Relaxed surfaces of InGaN2 (I-42d)

Miller indices refer to the conventional cell with roughly a = 4.8 Å, c = 9.5 Å. A slab's termination, or an adsorbate's site, needn't be the most stable one. Unless it was free, the lattice is the bulk crystal's, which may come from another functional.

A (301) slab (28 Ga, 28 In and 56 N atoms), relaxed in r2SCAN:
112
Lattice="4.7707 0 0 0 28.4947 0 0 0 25.3145" pbc="T T F"
N 3.064 7.879 7.396
Ga 1.839 17.387 7.476
In 4.685 19.468 7.521
Ga 4.422 3.369 7.752
In 2.642 5.44 7.857
N 1.147 15.684 7.925
In 2.565 21.634 7.907
N 4.489 25.8 8.001
N 1.904 11.242 8.071
N 2.72 12.147 8.107
N 0.505 26.706 8.09
N 3.686 1.716 8.163
In 0.06 7.396 8.434
N 3.338 17.993 8.546
Ga 0.551 23.65 8.486
Ga 2.582 9.265 8.65
N 1.104 4.049 8.817
Ga 4.708 11.656 8.971
In 2.104 14.221 9.03
Ga 2.501 26.125 8.952
In 4.645 0.186 9.208
N 1.237 20.3 9.167
In 4.611 16.515 9.41
N 3.909 22.661 9.419
In 2.364 2.469 9.692
N 3.668 6.047 9.687
N 1.375 8.303 9.815
N 1.409 24.837 9.834
N 3.661 10.352 9.899
Ga 2.353 18.942 9.933
N 0.886 12.784 10.207
N 3.413 27.217 10.255
Ga 0.063 4.722 10.379
Ga 0.087 21.237 10.371
N 3.489 15.019 10.559
N 1.238 0.939 10.761
Ga 2.419 6.947 10.827
N 1.304 17.466 10.807
In 2.574 23.424 10.904
N 3.595 19.914 11.128
N 3.788 3.272 11.17
In 0.016 9.144 11.243
In 2.317 11.48 11.311
In 0.068 25.807 11.255
Ga 4.655 13.793 11.536
N 1.228 5.647 11.606
Ga 2.327 16.104 11.74
Ga 2.406 28.123 11.662
N 1.074 22.18 11.839
Ga 0.068 1.894 12.065
N 3.372 7.916 12.232
In 0.001 18.469 12.158
N 3.665 24.452 12.463
In 2.455 4.203 12.6
N 1.178 10.225 12.664
N 3.669 12.494 12.657
N 1.178 14.764 12.651
In 2.455 20.786 12.714
N 1.411 26.742 12.657
N 3.665 0.536 12.852
N 3.372 17.073 13.082
In 0.001 6.52 13.156
Ga 0.068 23.095 13.249
N 1.074 2.808 13.475
Ga 2.327 8.884 13.575
N 1.228 19.341 13.708
Ga 2.406 25.36 13.653
Ga 4.655 11.196 13.779
In 2.317 13.509 14.003
In 0.016 15.844 14.072
N 3.788 21.717 14.144
In 0.068 27.676 14.06
N 3.595 5.075 14.187
In 2.574 1.565 14.411
N 1.304 7.523 14.507
Ga 2.419 18.041 14.488
N 1.238 24.049 14.553
N 3.489 9.969 14.756
Ga 0.087 3.752 14.944
Ga 0.063 20.267 14.935
N 0.886 12.204 15.107
N 3.413 26.267 15.059
Ga 2.353 6.047 15.382
N 3.661 14.637 15.415
N 1.409 0.152 15.48
N 1.375 16.686 15.499
N 3.668 18.942 15.627
In 2.364 22.52 15.623
N 3.909 2.327 15.895
In 4.611 8.474 15.904
N 1.237 4.688 16.147
In 4.645 24.803 16.107
In 2.104 10.768 16.285
Ga 4.708 13.332 16.344
Ga 2.501 27.358 16.362
N 1.104 20.94 16.498
Ga 2.582 15.724 16.664
Ga 0.551 1.339 16.828
N 3.338 6.995 16.769
In 0.06 17.593 16.88
N 2.72 12.841 17.208
N 1.904 13.747 17.244
N 3.686 23.273 17.152
N 0.505 26.777 17.225
N 4.489 27.683 17.314
In 2.565 3.355 17.408
N 1.147 9.305 17.389
In 2.642 19.549 17.458
Ga 4.422 21.62 17.562
In 4.685 5.521 17.793
Ga 1.839 7.602 17.838
N 3.064 17.11 17.919

A (112) slab (8 Ga, 8 In and 16 N atoms), relaxed in r2SCAN with the first 12 atoms held:
32
Lattice="5.7708 0 0 0 6.7468 0 0 0 25.288" pbc="T T F"
Ga 3.799 0 10.69
Ga 0.913 1.687 10.69
In 3.799 3.373 10.69
In 0.913 5.06 10.69
N 0.949 1.809 12.644
N 3.834 6.624 12.644
N 3.691 3.496 12.843
N 0.806 4.938 12.843
In 1.827 0 13.427
In 4.712 1.687 13.427
Ga 1.827 3.373 13.427
Ga 4.712 5.06 13.427
N 2.105 6.616 7.195
N 1.917 3.504 7.416
N 4.755 4.856 7.408
Ga 2.943 5.041 7.921
In 0.132 6.515 7.859
In 2.649 1.68 7.96
Ga 0.196 3.633 8.054
N 0.026 3.224 9.938
N 5.65 0.143 10.04
N 2.922 5.178 9.952
N 2.789 1.571 10.138
N 1.698 3.247 15.369
N 4.795 5.173 15.367
N 4.656 1.466 15.527
N 1.851 0.111 15.828
Ga 5.728 6.724 15.816
Ga 2.856 1.894 16.233
In 5.501 3.313 16.301
In 2.823 4.919 16.33
N 3.654 3.26 17.442
